Relaxed structures from a DFT study of interstitial H in SiGe (F-43m)

They can include metastable forms and reference structures, such as a clean host or a free molecule. Learned potentials proposed many of the starting structures, and made any amorphous part.

A periodic cell (Ge128HSi128, charge -1), relaxed in DD-r2SCAN (7.7% exact exchange):
257
Lattice="-11.0769 11.0769 11.0769 11.0769 -11.0769 11.0769 11.0769 11.0769 -11.0769" pbc="T T T"
Si 9.694 9.709 -9.689
Ge 8.319 8.314 -8.301
H 11.263 8.495 -8.121
Si 12.194 9.425 -7.19
Si 9.694 6.926 -6.906
Si 6.926 9.692 -6.923
Ge 13.845 5.549 -5.539
Ge 5.542 8.308 -5.537
Ge 11.043 8.274 -5.459
Ge 8.317 11.076 -5.539
Ge 5.54 13.846 -5.538
Si 4.153 4.153 -4.152
Si 9.686 4.155 -4.154
Si 15.228 4.16 -4.156
Si 6.924 6.917 -4.154
Si 4.155 9.691 -4.153
Si 6.929 12.459 -4.156
Si 4.155 15.229 -4.154
Si 12.467 6.917 -4.122
Si 9.686 9.699 -4.122
Ge 2.769 2.769 -2.767
Ge 8.308 2.769 -2.767
Ge 13.846 2.772 -2.77
Ge 5.537 5.539 -2.767
Ge 11.076 5.527 -2.76
Ge 2.769 8.309 -2.768
Ge 8.296 8.307 -2.76
Ge 5.54 11.077 -2.77
Si 4.151 1.382 -1.378
Si 9.691 1.383 -1.381
Si 15.23 1.387 -1.386
Si 20.762 1.384 -1.383
Si 12.458 4.147 -1.377
Si 6.922 4.153 -1.382
Si 4.151 6.922 -1.381
Si 9.691 6.922 -1.383
Si 1.384 9.694 -1.383
Si 6.915 9.69 -1.377
Si 4.155 12.461 -1.386
Si 4.153 17.994 -1.383
Ge 2.768 -0.001 0.01
Ge 8.305 0 0.003
Ge 13.847 0 0.001
Ge 5.538 2.77 0.004
Ge 11.076 2.764 0.007
Ge 16.614 2.771 0.001
Ge 2.768 5.536 0.003
Ge 8.307 5.539 0.002
Ge 13.845 5.541 -0.002
Ge 0.001 8.308 0.002
Ge 5.533 8.307 0.007
Ge 11.078 8.31 -0.003
Ge 2.769 11.079 0.001
Ge 8.31 11.076 -0.002
Ge 5.54 13.845 0.001
Ge 2.759 16.607 -0.008
Ge 0.006 19.391 0.012
Si 4.185 -1.378 1.379
Si 9.691 -1.385 1.387
Si 15.234 -1.385 1.385
Si 1.39 1.416 1.379
Si 6.923 1.386 1.391
Si 12.462 1.382 1.389
Si 18.001 1.384 1.379
Si -1.386 4.155 1.384
Si 4.155 4.154 1.391
Si 9.692 4.155 1.388
Si 15.228 4.157 1.384
Si 1.384 6.922 1.387
Si 6.923 6.924 1.388
Si 12.461 6.925 1.384
Si 4.151 9.693 1.389
Si 9.694 9.692 1.384
Si 1.384 12.465 1.385
Si 6.926 12.459 1.384
Si -1.377 15.237 1.393
Si 4.153 15.232 1.379
Si 1.401 18.003 1.388
Ge -0.034 0.079 2.736
Ge 8.304 -2.767 2.772
Ge 5.536 0.016 2.781
Ge 11.076 -0.001 2.772
Ge 16.618 0.002 2.769
Ge 2.785 2.767 2.781
Ge 8.308 2.772 2.771
Ge 13.846 2.77 2.771
Ge 19.373 2.779 2.769
Ge 0.002 5.536 2.772
Ge 5.541 5.539 2.771
Ge 11.078 5.54 2.77
Ge -2.768 8.308 2.771
Ge 2.768 8.307 2.772
Ge 8.309 8.309 2.77
Ge -0.002 11.079 2.768
Ge 5.539 11.078 2.771
Ge 2.77 13.85 2.769
Ge 0.006 16.627 2.776
Ge 5.547 16.604 2.769
Si 4.185 -4.16 4.161
Si 9.691 -4.152 4.154
Si 15.234 -4.154 4.154
Si 6.918 -1.383 4.156
Si 12.462 -1.387 4.152
Si 4.112 1.343 4.187
Si -1.391 1.416 4.16
Si 9.69 1.385 4.156
Si 15.232 1.385 4.153
Si 1.386 4.149 4.156
Si 6.915 4.146 4.159
Si 12.461 4.155 4.155
Si -1.383 6.922 4.154
Si 4.154 6.922 4.156
Si 9.69 6.921 4.156
Si -4.154 9.694 4.154
Si 1.382 9.693 4.152
Si 6.923 9.692 4.155
Si 12.459 9.69 4.155
Si -1.385 12.465 4.154
Si 4.153 12.464 4.153
Si 1.384 15.234 4.154
Ge 2.64 -0.129 5.41
Ge 8.305 -5.536 5.538
Ge 13.847 -5.538 5.539
Ge 11.076 -2.767 5.538
Ge 8.303 0.001 5.54
Ge 13.847 -0.003 5.536
Ge 5.521 2.753 5.528
Ge 11.076 2.769 5.54
Ge -2.767 5.536 5.538
Ge 2.77 5.535 5.54
Ge 8.303 5.534 5.538
Ge 13.846 5.539 5.54
Ge -5.538 8.309 5.539
Ge 0.002 8.307 5.538
Ge 5.538 8.307 5.54
Ge 11.075 8.306 5.541
Ge -2.769 11.079 5.539
Ge 2.766 11.079 5.536
Ge 8.308 11.077 5.54
Ge -0.001 13.85 5.54
Ge 5.537 13.849 5.539
Ge -2.778 16.607 5.529
Ge 5.536 -2.758 5.555
Ge 0.011 2.767 5.555
Si 9.691 -6.92 6.921
Si 6.923 -4.148 6.925
Si 12.462 -4.15 6.921
Si 4.112 -1.351 6.882
Si 9.69 -1.382 6.924
Si 1.417 1.343 6.882
Si 6.913 1.385 6.923
Si 12.462 1.38 6.919
Si 4.153 4.145 6.923
Si -1.379 4.154 6.925
Si 9.69 4.154 6.925
Si -4.151 6.922 6.921
Si 1.386 6.922 6.924
Si 6.923 6.921 6.925
Si 12.461 6.923 6.927
Si -6.923 9.691 6.925
Si -1.381 9.693 6.921
Si 4.149 9.693 6.919
Si 9.692 9.692 6.927
Si -4.156 12.461 6.925
Si 1.383 12.464 6.923
Si 6.921 12.464 6.923
Ge 8.308 -8.306 8.307
Ge 5.538 -5.535 8.308
Ge 11.076 -5.532 8.303
Ge 2.785 -2.758 8.305
Ge 8.308 -2.768 8.311
Ge 0.011 0.016 8.305
Ge 5.521 -0.011 8.291
Ge 11.076 0.001 8.308
Ge -2.766 2.77 8.308
Ge 2.758 2.753 8.291
Ge 8.303 2.768 8.307
Ge 13.846 2.763 8.302
Ge -5.537 5.539 8.307
Ge 0.001 5.539 8.311
Ge 5.537 5.534 8.307
Ge 11.075 5.538 8.311
Ge -8.307 8.308 8.312
Ge -2.763 8.307 8.303
Ge 2.77 8.307 8.308
Ge 8.306 8.306 8.311
Ge -5.54 11.077 8.31
Ge 0.001 11.078 8.309
Ge 5.532 11.077 8.302
Si 6.922 -6.921 9.692
Si 12.458 -6.916 9.685
Si 9.692 -4.151 9.693
Si 4.155 -4.148 9.693
Si 1.386 -1.383 9.687
Si 6.915 -1.38 9.685
Si -1.379 1.386 9.693
Si 4.153 1.385 9.683
Si 9.69 1.386 9.693
Si 1.389 4.146 9.685
Si 12.464 4.145 9.684
Si -4.152 4.153 9.692
Si 6.926 4.158 9.696
Si -1.382 6.924 9.693
Si 4.155 6.921 9.693
Si 9.7 6.931 9.699
Si -9.693 9.692 9.696
Si -4.147 9.69 9.685
Si 1.385 9.692 9.693
Si 6.914 9.696 9.684
Ge 11.076 -8.298 11.066
Ge 8.307 -5.537 11.077
Ge 5.541 -2.768 11.078
Ge 2.77 0.001 11.073
Ge 8.303 -0.001 11.073
Ge 0.001 2.772 11.078
Ge 5.537 2.768 11.073
Ge 11.075 2.772 11.076
Ge -2.768 5.539 11.077
Ge 2.768 5.534 11.073
Ge 8.312 5.543 11.082
Ge -5.53 8.307 11.066
Ge 0 8.309 11.079
Ge 5.541 8.306 11.076
Ge 8.299 11.067 11.069
Si 6.923 -4.151 12.462
Si 4.154 -1.382 12.46
Si 9.69 -1.382 12.46
Si 1.386 1.385 12.46
Si 6.923 1.386 12.46
Si -1.382 4.155 12.462
Si 4.155 4.154 12.46
Si -4.153 6.922 12.461
Si 1.386 6.921 12.46
Si 6.929 6.931 12.47
Ge 5.533 -5.532 13.846
Ge 2.768 -2.767 13.846
Ge 0.002 -0.001 13.846
Ge 5.538 0.001 13.846
Ge -2.763 2.764 13.846
Ge 2.77 2.769 13.846
Ge 8.306 2.772 13.845
Ge 0 5.54 13.848
Ge 5.541 5.538 13.845
Ge -8.229 8.274 13.813
Ge 2.771 8.306 13.845
Si 6.915 -6.916 15.228
Si 4.151 -4.15 15.232
Si -1.381 1.382 15.232
Si 4.149 1.38 15.232
Si -4.147 4.147 15.229
Si 6.914 4.145 15.234
Si 1.385 4.155 15.231
Ge 2.766 -0.003 16.617
Ge 0.001 2.77 16.616
Ge 5.532 2.763 16.616
Si 1.383 1.385 18.002
Ge -0.001 0.002 19.389

A periodic cell (Ge128HSi128, charge +1), relaxed in r2SCAN:
257
Lattice="-11.0934 11.0934 11.0934 11.0934 -11.0934 11.0934 11.0934 11.0934 -11.0934" pbc="T T T"
Si 9.635 9.737 -9.636
Ge 8.276 8.301 -8.277
Si 9.7 6.928 -6.913
Si 6.908 9.714 -6.909
Si 12.478 9.706 -6.918
Ge 8.312 5.54 -5.535
Ge 13.867 5.547 -5.543
Ge 5.532 8.318 -5.533
Ge 11.09 8.318 -5.536
Ge 8.319 11.095 -5.543
Ge 5.546 13.867 -5.547
Si 4.165 4.17 -4.165
Si 9.709 4.159 -4.154
Si 15.255 4.159 -4.157
Si 6.93 6.937 -4.154
Si 12.481 6.932 -4.155
Si 4.151 9.709 -4.152
Si 9.704 9.709 -4.155
Si 6.931 12.482 -4.158
Si 4.158 15.252 -4.159
Ge 2.778 2.789 -2.778
Ge 8.323 2.775 -2.77
Ge 13.865 2.774 -2.772
Ge 11.094 5.547 -2.77
Ge 5.547 5.551 -2.77
Ge 2.769 8.32 -2.769
Ge 8.319 8.322 -2.77
Ge 5.546 11.093 -2.772
Ge 2.775 13.861 -2.776
Si 4.198 1.426 -1.401
Si 9.708 1.387 -1.385
Si 15.25 1.388 -1.385
Si 1.388 4.169 -1.389
Si 6.945 4.173 -1.388
Si 12.48 4.16 -1.385
Si 4.159 6.936 -1.385
Si 9.709 6.937 -1.386
Si 1.385 9.707 -1.385
Si 6.932 9.708 -1.385
Si 12.478 9.706 -1.386
Si 4.16 12.478 -1.385
Si 1.385 15.239 -1.385
H 0.705 20.12 -0.701
Ge 8.323 0.001 0.002
Ge 13.863 0.001 0
Ge 2.834 0.062 0.021
Ge 0 2.787 -0.001
Ge 5.568 2.796 0.006
Ge 11.093 2.774 0.001
Ge 16.637 2.775 -0.001
Ge 13.866 5.547 0
Ge 2.774 5.551 0.002
Ge 8.326 5.554 0.002
Ge 0 8.32 0
Ge 5.546 8.321 0.001
Ge 11.093 8.321 0.001
Ge 2.773 11.091 0
Ge 8.319 11.094 0
Ge -0.003 13.857 0.002
Ge 5.547 13.865 -0.001
Ge 2.775 16.628 -0.011
Ge -0.265 19.15 0.264
Si 9.707 -1.387 1.388
Si 15.247 -1.384 1.389
Si 1.378 1.399 1.386
Si 6.936 1.387 1.388
Si 12.478 1.387 1.388
Si 18.023 1.392 1.39
Si -1.39 4.166 1.39
Si 4.16 4.164 1.388
Si 9.706 4.16 1.386
Si 15.252 4.16 1.387
Si 1.386 6.935 1.388
Si 6.932 6.934 1.386
Si 12.479 6.933 1.385
Si -1.384 9.706 1.384
Si 4.159 9.706 1.388
Si 9.705 9.707 1.385
Si 1.388 12.475 1.389
Si 6.932 12.48 1.387
Si -1.393 15.234 1.393
Si 4.164 15.251 1.39
Si 1.416 17.957 1.457
Ge 2.775 -2.762 2.786
Ge 8.321 -2.772 2.775
Ge 13.862 -2.772 2.774
Ge 0.01 0.003 2.786
Ge 5.548 0.002 2.777
Ge 11.093 0.001 2.774
Ge 16.635 0.002 2.774
Ge -2.774 2.776 2.773
Ge 2.774 2.776 2.777
Ge 8.321 2.774 2.775
Ge 13.865 2.774 2.773
Ge 0 5.549 2.775
Ge 5.546 5.549 2.775
Ge 11.093 5.546 2.771
Ge -2.767 8.318 2.767
Ge 2.773 8.32 2.774
Ge 8.318 8.321 2.771
Ge 0 11.09 2.774
Ge 5.546 11.093 2.773
Ge -2.781 13.855 2.78
Ge 2.774 13.863 2.774
Ge -0.02 16.597 2.817
Si -4.149 9.709 4.148
Si 4.164 -4.162 4.163
Si 9.707 -4.159 4.161
Si 15.247 -4.157 4.162
Si 6.934 -1.388 4.161
Si 12.477 -1.386 4.161
Si -1.39 1.392 4.163
Si 4.158 1.386 4.162
Si 9.706 1.386 4.16
Si 15.25 1.389 4.161
Si -4.162 4.161 4.161
Si 1.384 4.162 4.161
Si 6.931 4.159 4.159
Si 12.478 4.16 4.159
Si -1.387 6.934 4.161
Si 4.158 6.933 4.16
Si 9.703 6.931 4.154
Si 1.386 9.705 4.161
Si 6.932 9.706 4.159
Si -1.385 12.475 4.162
Si 4.161 12.478 4.161
Si 1.393 15.229 4.185
Si -4.162 15.253 4.161
Ge 8.318 -5.545 5.546
Ge 13.862 -5.542 5.546
Ge 5.547 -2.772 5.549
Ge 11.092 -2.772 5.547
Ge 8.32 0 5.547
Ge 13.865 0 5.546
Ge 0 2.775 5.549
Ge 5.546 2.774 5.547
Ge 11.094 2.772 5.546
Ge -2.773 5.545 5.546
Ge 2.772 5.547 5.547
Ge 8.319 5.547 5.544
Ge 13.868 5.543 5.545
Ge -5.526 8.315 5.525
Ge 0 8.319 5.547
Ge 5.544 8.322 5.546
Ge 11.093 8.321 5.533
Ge -2.77 11.09 5.546
Ge 2.772 11.093 5.546
Ge 8.316 11.096 5.545
Ge -5.547 13.867 5.547
Ge 5.545 13.867 5.547
Ge 2.775 0.003 5.553
Ge -0.004 13.853 5.561
Si 9.705 -6.93 6.933
Si 6.933 -4.16 6.934
Si 12.478 -4.157 6.934
Si 4.16 -1.388 6.936
Si 9.705 -1.387 6.933
Si 1.384 1.388 6.936
Si 6.931 1.384 6.932
Si 12.478 1.385 6.933
Si -1.388 4.16 6.934
Si 4.157 4.159 6.932
Si 9.703 4.157 6.929
Si -4.158 6.933 6.933
Si 1.385 6.933 6.933
Si 6.929 6.931 6.929
Si 12.472 6.934 6.921
Si -6.896 9.722 6.895
Si -1.385 9.705 6.934
Si 4.157 9.706 6.933
Si 9.706 9.7 6.921
Si -4.151 12.486 6.928
Si 1.388 12.473 6.941
Si 6.931 12.48 6.934
Ge 8.315 -8.317 8.318
Ge 5.546 -5.546 8.321
Ge 11.091 -5.543 8.319
Ge 2.773 -2.773 8.323
Ge 8.319 -2.773 8.32
Ge -0.001 0.001 8.322
Ge 5.546 -0.001 8.321
Ge 11.093 -0.002 8.32
Ge -2.774 2.774 8.32
Ge 2.772 2.774 8.321
Ge 8.319 2.77 8.319
Ge -5.545 5.543 8.318
Ge -0.001 5.546 8.32
Ge 5.542 5.547 8.319
Ge 11.103 5.534 8.317
Ge -8.26 8.299 8.259
Ge -2.77 8.318 8.319
Ge 2.77 8.32 8.319
Ge 8.306 8.332 8.317
Ge -5.532 11.099 8.315
Ge -0.001 11.09 8.324
Ge 5.539 11.096 8.317
Si -9.486 9.929 9.485
Si 9.706 -9.694 9.714
Si 6.932 -6.931 9.708
Si 4.159 -4.161 9.708
Si 9.705 -4.158 9.708
Si 6.932 -1.388 9.706
Si -1.389 1.387 9.708
Si 4.151 1.379 9.705
Si 9.704 1.382 9.705
Si 6.908 4.136 9.7
Si -4.159 4.16 9.708
Si 1.384 4.16 9.706
Si -6.922 6.934 9.714
Si -1.386 6.933 9.707
Si 4.154 6.932 9.705
Si 9.636 6.864 9.676
Si -4.152 9.71 9.704
Si 1.385 9.706 9.708
Si 6.917 9.706 9.708
Ge 8.318 -5.544 11.093
Ge 5.546 -2.774 11.093
Ge 2.769 -0.004 11.094
Ge 8.319 -0.003 11.092
Ge -0.002 2.774 11.092
Ge 5.532 2.76 11.096
Ge -2.772 5.546 11.093
Ge 2.769 5.547 11.092
Ge 8.276 5.504 11.112
Ge -5.534 8.321 11.093
Ge -0.001 8.321 11.092
Ge 5.535 8.318 11.096
Ge 8.306 11.097 11.082
Si 6.932 -4.159 12.48
Si 4.159 -1.388 12.478
Si 1.384 1.387 12.478
Si 6.931 1.381 12.477
Si -1.387 4.16 12.48
Si 4.154 4.158 12.477
Si -4.155 6.931 12.483
Si 1.385 6.937 12.477
Si 6.912 6.928 12.486
Si -6.922 9.7 12.479
Ge 5.546 -5.548 13.865
Ge 2.773 -2.775 13.863
Ge -0.003 0.001 13.863
Ge 5.546 -0.003 13.863
Ge -2.776 2.774 13.865
Ge 2.769 2.774 13.863
Ge -5.545 5.547 13.867
Ge 5.534 5.54 13.874
Ge -0.003 5.554 13.86
Si 1.388 -1.384 15.245
Si 4.164 1.392 15.244
Si 1.388 4.173 15.241
Si 4.159 -4.16 15.25
Si -1.388 1.388 15.25
Si -4.16 4.159 15.255
Ge 2.777 0.006 16.625
Ge -0.006 2.796 16.618
Si 1.401 1.426 17.989
Ge -0.023 0.062 19.352

A periodic cell (Ge128HSi128, charge -1), relaxed in r2SCAN:
257
Lattice="-11.0934 11.0934 11.0934 11.0934 -11.0934 11.0934 11.0934 11.0934 -11.0934" pbc="T T T"
Si 9.709 9.723 -9.704
Ge 8.331 8.326 -8.313
H 11.284 8.511 -8.128
Si 12.216 9.443 -7.197
Si 9.709 6.936 -6.917
Si 6.936 9.707 -6.933
Ge 13.865 5.557 -5.547
Ge 5.55 8.32 -5.545
Ge 11.059 8.287 -5.466
Ge 8.33 11.092 -5.548
Ge 5.549 13.866 -5.546
Si 4.159 4.159 -4.158
Si 9.7 4.161 -4.16
Si 15.25 4.167 -4.162
Si 6.934 6.927 -4.16
Si 4.162 9.706 -4.16
Si 6.939 12.478 -4.162
Si 4.162 15.252 -4.16
Si 12.486 6.928 -4.127
Si 9.7 9.713 -4.128
Ge 2.773 2.773 -2.771
Ge 8.32 2.773 -2.771
Ge 13.867 2.776 -2.774
Ge 5.546 5.548 -2.771
Ge 11.092 5.535 -2.764
Ge 2.773 8.321 -2.772
Ge 8.308 8.32 -2.764
Ge 5.549 11.094 -2.774
Si 4.157 1.384 -1.38
Si 9.705 1.385 -1.383
Si 15.252 1.389 -1.388
Si 20.793 1.386 -1.385
Si 6.932 4.159 -1.384
Si 12.477 4.153 -1.379
Si 4.157 6.932 -1.383
Si 9.705 6.933 -1.385
Si 1.386 9.708 -1.386
Si 6.925 9.704 -1.379
Si 4.162 12.48 -1.388
Si 4.159 18.02 -1.385
Ge 2.772 -0.001 0.011
Ge 8.317 -0.001 0.003
Ge 13.868 0 0.001
Ge 5.546 2.774 0.004
Ge 11.092 2.768 0.007
Ge 16.639 2.775 0.001
Ge 2.772 5.544 0.003
Ge 8.32 5.547 0.002
Ge 13.866 5.549 -0.002
Ge 0.001 8.321 0.002
Ge 5.541 8.32 0.007
Ge 11.095 8.322 -0.002
Ge 2.773 11.095 0.001
Ge 8.322 11.093 -0.002
Ge 5.548 13.866 0.001
Ge 2.763 16.632 -0.007
Ge 0.006 19.42 0.012
Si 4.192 -1.381 1.381
Si 9.705 -1.387 1.389
Si 15.256 -1.387 1.387
Si 1.392 1.419 1.381
Si 6.933 1.388 1.393
Si 12.48 1.384 1.391
Si 18.027 1.386 1.381
Si -1.388 4.161 1.386
Si 4.161 4.16 1.393
Si 9.707 4.161 1.39
Si 15.251 4.163 1.386
Si 1.386 6.932 1.389
Si 6.934 6.934 1.39
Si 12.479 6.935 1.386
Si 4.157 9.707 1.391
Si 9.708 9.707 1.386
Si 1.386 12.484 1.387
Si 6.936 12.478 1.386
Si -1.379 15.26 1.395
Si 4.159 15.254 1.381
Si 1.402 18.03 1.39
Ge -0.034 0.08 2.74
Ge 8.317 -2.771 2.776
Ge 5.544 0.016 2.785
Ge 11.092 -0.001 2.776
Ge 16.643 0.002 2.773
Ge 2.789 2.771 2.785
Ge 8.32 2.776 2.775
Ge 13.867 2.774 2.775
Ge 19.401 2.783 2.773
Ge 0.001 5.544 2.776
Ge 5.549 5.547 2.775
Ge 11.094 5.549 2.774
Ge -2.772 8.321 2.775
Ge 2.772 8.319 2.776
Ge 8.322 8.321 2.774
Ge -0.002 11.096 2.772
Ge 5.547 11.094 2.775
Ge 2.774 13.87 2.774
Ge 5.556 16.629 2.773
Ge 0.006 16.651 2.78
Si 4.192 -4.166 4.166
Si 9.705 -4.158 4.16
Si 15.256 -4.16 4.16
Si 6.928 -1.385 4.162
Si 12.48 -1.389 4.158
Si 4.118 1.345 4.193
Si -1.393 1.419 4.166
Si 9.705 1.387 4.162
Si 15.255 1.387 4.159
Si 1.388 4.155 4.162
Si 6.926 4.153 4.165
Si 12.48 4.161 4.162
Si -1.385 6.932 4.16
Si 4.16 6.932 4.162
Si 9.705 6.932 4.163
Si -4.16 9.708 4.16
Si 1.384 9.708 4.158
Si 6.934 9.707 4.162
Si 12.477 9.705 4.161
Si -1.387 12.484 4.16
Si 4.16 12.482 4.159
Si 1.386 15.257 4.16
Ge 2.644 -0.128 5.418
Ge 8.317 -5.544 5.546
Ge 13.868 -5.546 5.547
Ge 11.092 -2.771 5.546
Ge 8.316 0.001 5.548
Ge 13.868 -0.003 5.544
Ge 5.529 2.757 5.536
Ge 11.092 2.774 5.548
Ge -2.772 5.544 5.546
Ge 2.774 5.543 5.548
Ge 8.316 5.543 5.546
Ge 13.867 5.548 5.549
Ge -5.546 8.321 5.548
Ge 0.002 8.319 5.546
Ge 5.546 8.319 5.548
Ge 11.091 8.319 5.549
Ge -2.773 11.095 5.547
Ge 2.77 11.095 5.544
Ge 8.32 11.094 5.549
Ge -0.001 13.87 5.549
Ge 5.546 13.869 5.547
Ge -2.782 16.632 5.537
Ge 5.544 -2.762 5.563
Ge 0.011 2.771 5.563
Si 9.705 -6.93 6.932
Si 6.933 -4.154 6.935
Si 12.48 -4.156 6.931
Si 4.118 -1.354 6.892
Si 9.705 -1.385 6.934
Si 1.419 1.345 6.892
Si 6.923 1.386 6.933
Si 12.481 1.382 6.929
Si -1.381 4.16 6.935
Si 4.159 4.15 6.933
Si 9.705 4.16 6.935
Si -4.157 6.932 6.932
Si 1.388 6.932 6.934
Si 6.933 6.932 6.935
Si 12.48 6.933 6.937
Si -6.934 9.706 6.936
Si -1.383 9.707 6.931
Si 4.155 9.708 6.929
Si 9.706 9.707 6.937
Si -4.162 12.48 6.936
Si 1.385 12.482 6.934
Si 6.932 12.482 6.933
Ge 8.32 -8.318 8.32
Ge 5.546 -5.543 8.321
Ge 11.092 -5.54 8.315
Ge 2.789 -2.762 8.318
Ge 8.32 -2.772 8.323
Ge 0.011 0.016 8.318
Ge 5.529 -0.011 8.304
Ge 11.092 0.001 8.32
Ge -2.771 2.774 8.321
Ge 2.762 2.757 8.304
Ge 8.315 2.772 8.319
Ge 13.866 2.767 8.314
Ge -5.545 5.548 8.32
Ge 0.001 5.547 8.323
Ge 5.545 5.542 8.319
Ge 11.091 5.546 8.323
Ge -8.319 8.32 8.324
Ge -2.767 8.32 8.315
Ge 2.774 8.319 8.32
Ge 8.319 8.319 8.323
Ge -5.548 11.094 8.323
Ge 0.001 11.094 8.321
Ge 5.54 11.094 8.314
Si 6.932 -6.931 9.706
Si 12.477 -6.926 9.7
Si 4.161 -4.154 9.707
Si 9.707 -4.157 9.708
Si 1.388 -1.385 9.702
Si 6.926 -1.382 9.7
Si -1.381 1.388 9.707
Si 4.159 1.386 9.697
Si 9.705 1.388 9.707
Si -4.159 4.159 9.706
Si 1.391 4.153 9.7
Si 6.937 4.164 9.711
Si 12.483 4.152 9.699
Si -1.384 6.934 9.708
Si 4.161 6.932 9.707
Si 9.714 6.941 9.713
Si -9.707 9.707 9.71
Si -4.153 9.704 9.7
Si 1.387 9.707 9.708
Si 6.924 9.71 9.698
Ge 11.092 -8.311 11.082
Ge 8.32 -5.545 11.094
Ge 5.549 -2.772 11.094
Ge 2.774 0.001 11.09
Ge 8.316 -0.001 11.09
Ge 0.001 2.776 11.094
Ge 5.545 2.772 11.089
Ge 11.091 2.776 11.093
Ge -2.772 5.547 11.094
Ge 2.772 5.543 11.09
Ge 8.324 5.552 11.098
Ge -5.538 8.32 11.082
Ge 0 8.321 11.096
Ge 5.549 8.319 11.093
Ge 8.312 11.083 11.086
Si 6.934 -4.157 12.481
Si 4.16 -1.385 12.479
Si 9.705 -1.384 12.479
Si 1.388 1.387 12.479
Si 6.933 1.388 12.479
Si -1.384 4.161 12.481
Si 4.161 4.16 12.479
Si -4.159 6.933 12.48
Si 1.389 6.932 12.479
Si 6.939 6.941 12.488
Ge -8.241 8.287 13.834
Ge 5.541 -5.54 13.867
Ge 2.772 -2.771 13.866
Ge 0.002 -0.001 13.866
Ge 5.546 0.001 13.866
Ge -2.767 2.768 13.867
Ge 2.774 2.774 13.866
Ge 8.319 2.776 13.866
Ge 0 5.549 13.868
Ge 5.549 5.546 13.866
Ge 2.775 8.319 13.865
Si 6.925 -6.926 15.251
Si 4.157 -4.156 15.254
Si -1.383 1.384 15.254
Si 4.155 1.382 15.255
Si -4.153 4.153 15.251
Si 1.387 4.161 15.254
Si 6.924 4.152 15.257
Ge 2.77 -0.003 16.642
Ge 0.001 2.774 16.641
Ge 5.54 2.767 16.641
Si 1.385 1.387 18.029
Ge -0.001 0.002 19.417
